Relaxed structures from a DFT study of one Li atom on free-standing monolayer 1T-HfS2 with one S vacancy in the upper face

They can include metastable forms and reference structures, such as a clean host or a free molecule. Learned potentials proposed many of the starting structures, and made any amorphous part.

A slab (Hf16LiS31, net moment 1 μB), relaxed in r2SCAN+rVV10:
48
Lattice="14.5334 0 0 -7.2667 12.5863 0 0 0 17" pbc="T T F"
S 3.776 2.194 6.444
S 10.752 2.181 6.377
S 7.253 8.219 6.445
S 0.001 2.04 6.61
S 7.248 2.138 6.596
S -1.8 5.247 6.558
S 5.459 5.237 6.617
S 9.037 5.237 6.588
S 1.839 5.259 6.604
S -3.634 8.377 6.589
S 0.015 8.379 6.586
S 3.632 8.359 6.611
S -1.806 11.545 6.583
S 1.823 11.523 6.557
S -5.52 11.577 6.609
S 5.498 11.567 6.606
Hf 12.454 1.204 7.683
Hf 2.082 1.208 7.757
Hf 7.264 10.179 7.759
Hf 8.992 1.029 7.971
Hf 0.028 4.231 8.006
Hf 10.871 4.286 7.968
Hf -1.813 7.35 8.016
Hf 3.613 10.444 8.004
Hf -3.625 10.483 8.005
Hf -0.006 10.48 8.013
Hf 5.515 1.042 8.056
Hf 7.237 4.213 8.094
Hf 3.664 4.26 8.094
Hf 1.806 7.347 8.054
Hf 5.41 7.281 8.095
Hf 9.121 7.284 8.054
S 3.563 0.041 9.384
S 10.972 0.05 9.382
S 1.8 3.056 9.408
S 12.708 3.059 9.39
S 5.519 9.502 9.406
S 9.013 9.482 9.388
S 7.285 0.01 9.516
S 5.451 3.137 9.514
S 9.102 3.137 9.496
S -0.017 6.271 9.478
S 7.277 6.3 9.508
S 10.904 6.278 9.516
S -1.838 9.454 9.471
S 1.828 9.467 9.484
S 3.62 6.303 9.575
Li 10.898 2.095 10.623

A slab (Hf16LiS31, net moment 1 μB), relaxed in r2SCAN+rVV10:
48
Lattice="14.5334 0 0 -7.2667 12.5863 0 0 0 17" pbc="T T F"
S 10.754 2.181 6.349
S 3.78 2.183 6.383
S 7.264 8.225 6.356
S 3.628 8.315 6.433
S 1.752 11.574 6.421
S 5.536 11.59 6.44
S 0.007 2.029 6.542
S 7.244 2.133 6.541
S -1.826 5.246 6.531
S 1.827 5.227 6.505
S 5.468 5.21 6.534
S 9.061 5.232 6.54
S -3.639 8.382 6.538
S 0 8.387 6.509
S -5.509 11.58 6.542
S -1.831 11.56 6.504
Hf 2.085 1.21 7.698
Hf 12.464 1.212 7.652
Hf 7.275 10.193 7.66
Hf 3.603 10.473 7.652
Hf -1.807 7.349 7.945
Hf 1.813 7.302 7.927
Hf -0.037 10.505 7.914
Hf 5.514 1.056 8.011
Hf 8.993 1.069 7.958
Hf 0.008 4.201 7.957
Hf 7.257 4.195 8.042
Hf 3.669 4.254 8.011
Hf 10.866 4.26 7.991
Hf 5.419 7.255 7.962
Hf 9.116 7.281 7.992
Hf -3.626 10.492 7.956
S 3.56 0.045 9.334
S 12.717 3.037 9.322
S 1.816 3.063 9.343
S 1.899 9.495 9.335
S 5.458 9.528 9.262
S 8.988 9.5 9.324
S 3.709 12.559 9.251
S 9.097 3.126 9.43
S 0.012 6.284 9.394
S 7.254 6.32 9.428
S -1.818 9.462 9.397
S 5.447 3.147 9.469
S -3.626 6.302 9.47
S 3.63 6.334 9.464
S 0.03 12.569 9.459
Li 3.664 10.509 10.651

A slab (Hf16LiS31, net moment 1 μB), relaxed in r2SCAN+rVV10:
48
Lattice="14.5334 0 0 -7.2667 12.5863 0 0 0 17" pbc="T T F"
S -0.068 2.134 6.649
S -5.434 11.528 6.573
S 5.385 11.578 6.65
S 3.715 2.166 6.668
S 7.248 8.286 6.669
S -3.677 8.366 6.749
S -0.033 8.41 6.744
S -1.817 11.588 6.749
S 7.256 2.142 6.847
S 10.792 2.16 6.752
S 5.45 5.244 6.838
S 9.039 5.232 6.847
S -1.885 5.252 6.787
S 1.808 5.255 6.763
S 3.62 8.393 6.763
S 1.776 11.593 6.787
Hf 1.851 1.115 7.841
Hf 7.226 10.425 7.841
Hf 12.587 1.124 7.997
Hf -3.631 10.487 8.087
Hf 5.442 1.077 8.227
Hf -0.031 4.227 8.174
Hf 3.612 4.227 8.235
Hf 5.412 7.345 8.235
Hf 9.055 7.334 8.227
Hf -1.837 7.355 8.203
Hf 1.783 7.361 8.18
Hf -0.022 10.5 8.203
Hf 3.59 10.499 8.174
Hf 9.021 1.061 8.291
Hf 7.24 4.211 8.342
Hf 10.858 4.244 8.291
S 3.461 0.02 9.543
S 1.744 3.025 9.526
S 5.519 9.563 9.526
S 8.98 9.579 9.543
S 10.981 0.02 9.599
S 12.739 3.067 9.599
S -0.026 6.29 9.629
S -1.888 9.481 9.605
S 1.807 9.464 9.629
S 5.38 3.144 9.705
S 9.064 3.157 9.739
S -3.648 6.347 9.705
S 3.582 6.322 9.678
S 7.234 6.355 9.705
S -0.054 12.572 9.705
Li -5.91 11.803 10.427

A slab (Hf16LiS31, net moment 1 μB), relaxed in r2SCAN+rVV10:
48
Lattice="14.5334 0 0 -7.2667 12.5863 0 0 0 17" pbc="T T F"
Li 12.766 0.993 6.312
S 3.77 2.183 7.533
S 7.257 8.23 7.544
S 7.296 2.114 7.728
S 10.86 2.12 7.663
S -1.829 5.221 7.736
S 1.799 5.235 7.715
S 5.46 5.237 7.725
S 9.084 5.209 7.714
S -3.633 8.367 7.672
S -0.005 8.389 7.68
S 3.634 8.403 7.726
S -1.801 11.545 7.66
S -5.529 11.58 7.698
S 1.832 11.559 7.732
S -0.091 2.002 7.843
S 5.493 11.664 7.839
Hf 2.102 1.188 8.866
Hf 7.298 10.17 8.885
Hf 1.805 7.344 9.124
Hf -1.823 7.353 9.129
Hf -3.619 10.475 9.08
Hf -0.016 10.483 9.119
Hf 5.532 1.041 9.152
Hf 8.994 1.036 9.23
Hf 12.421 1.234 9.234
Hf -0.007 4.248 9.2
Hf 7.275 4.195 9.209
Hf 3.667 4.258 9.184
Hf 10.866 4.286 9.236
Hf 5.42 7.281 9.183
Hf 9.131 7.268 9.155
Hf 3.581 10.461 9.191
S 3.57 0.032 10.477
S 1.824 3.043 10.505
S 5.537 9.489 10.506
S 9.03 9.486 10.498
S 5.444 3.131 10.609
S 9.079 3.148 10.637
S -0.001 6.316 10.602
S 3.628 6.298 10.65
S 7.277 6.307 10.606
S 1.801 9.436 10.609
S -1.847 9.462 10.558
S -1.8 3.172 10.688
S -3.615 6.339 10.672
S -0.026 12.561 10.666
S 3.617 12.566 10.66

A slab (Hf16LiS31, net moment 1 μB), relaxed in r2SCAN+rVV10:
48
Lattice="14.5334 0 0 -7.2667 12.5863 0 0 0 17" pbc="T T F"
Li 3.581 12.511 6.388
S 10.767 2.131 7.498
S 3.785 2.184 7.487
S 7.255 8.225 7.457
S -1.823 5.233 7.624
S 1.821 5.247 7.64
S 5.465 5.23 7.649
S 9.066 5.214 7.627
S -3.632 8.375 7.607
S 0.005 8.393 7.623
S -1.796 11.548 7.621
S 1.816 11.545 7.649
S -5.531 11.585 7.641
S -0.025 2.01 7.711
S 7.285 2.104 7.68
S 3.629 8.4 7.666
S 5.458 11.599 7.657
Hf 2.09 1.213 8.808
Hf 7.283 10.172 8.788
Hf 12.459 1.237 8.917
Hf -1.819 7.334 9.046
Hf -3.632 10.477 9.02
Hf 5.522 1.044 9.12
Hf -0.003 4.211 9.085
Hf 7.271 4.199 9.144
Hf 3.667 4.265 9.12
Hf 10.869 4.29 9.112
Hf 1.804 7.33 9.073
Hf 5.418 7.275 9.101
Hf 9.122 7.269 9.072
Hf -0.042 10.462 9.086
Hf 9.001 1.064 9.19
Hf 3.615 10.447 9.153
S 3.56 0.031 10.42
S 5.551 9.499 10.448
S 9.013 9.48 10.412
S 10.964 0.034 10.493
S 1.825 3.064 10.451
S 12.71 3.114 10.499
S -0.011 6.289 10.513
S 7.276 6.315 10.529
S -1.86 9.449 10.505
S 1.806 9.451 10.546
S 5.448 3.145 10.556
S 9.095 3.165 10.569
S -3.627 6.322 10.578
S 3.632 6.312 10.591
S -0.01 12.566 10.612

A slab (Hf16LiS31, net moment 1 μB), relaxed in r2SCAN+rVV10:
48
Lattice="14.5334 0 0 -7.2667 12.5863 0 0 0 17" pbc="T T F"
Li -7.266 12.585 6.397
S 3.775 2.178 7.511
S 10.758 2.179 7.502
S 7.268 8.229 7.511
S -1.826 5.241 7.626
S 1.83 5.243 7.639
S -3.645 8.382 7.644
S 0.003 8.389 7.614
S 3.641 8.381 7.639
S 1.816 11.547 7.627
S -1.815 11.552 7.645
S -0.001 2.024 7.661
S 7.266 2.123 7.677
S 5.473 5.232 7.663
S 9.061 5.232 7.677
S -5.522 11.578 7.665
S 5.513 11.574 7.663
Hf 2.103 1.228 8.871
Hf 12.422 1.218 8.855
Hf 7.254 10.15 8.871
Hf -1.815 7.338 9.049
Hf 0.005 10.489 9.049
Hf 9.002 1.045 9.13
Hf 5.528 1.052 9.133
Hf 0.001 4.255 9.082
Hf 3.673 4.272 9.127
Hf 10.863 4.268 9.129
Hf 1.816 7.343 9.055
Hf 5.403 7.27 9.128
Hf 9.119 7.273 9.134
Hf -3.574 10.455 9.084
Hf 3.582 10.458 9.085
Hf 7.266 4.196 9.177
S 3.56 0.022 10.452
S 10.967 0.028 10.453
S 1.792 3.077 10.47
S 12.727 3.075 10.451
S -0.005 6.291 10.516
S -1.826 9.445 10.528
S 1.815 9.445 10.516
S 5.498 9.495 10.472
S 9.028 9.492 10.452
S 5.434 3.144 10.569
S 9.092 3.142 10.577
S -3.619 6.307 10.602
S 3.603 6.31 10.603
S 7.261 6.308 10.57
S -0.006 12.566 10.602
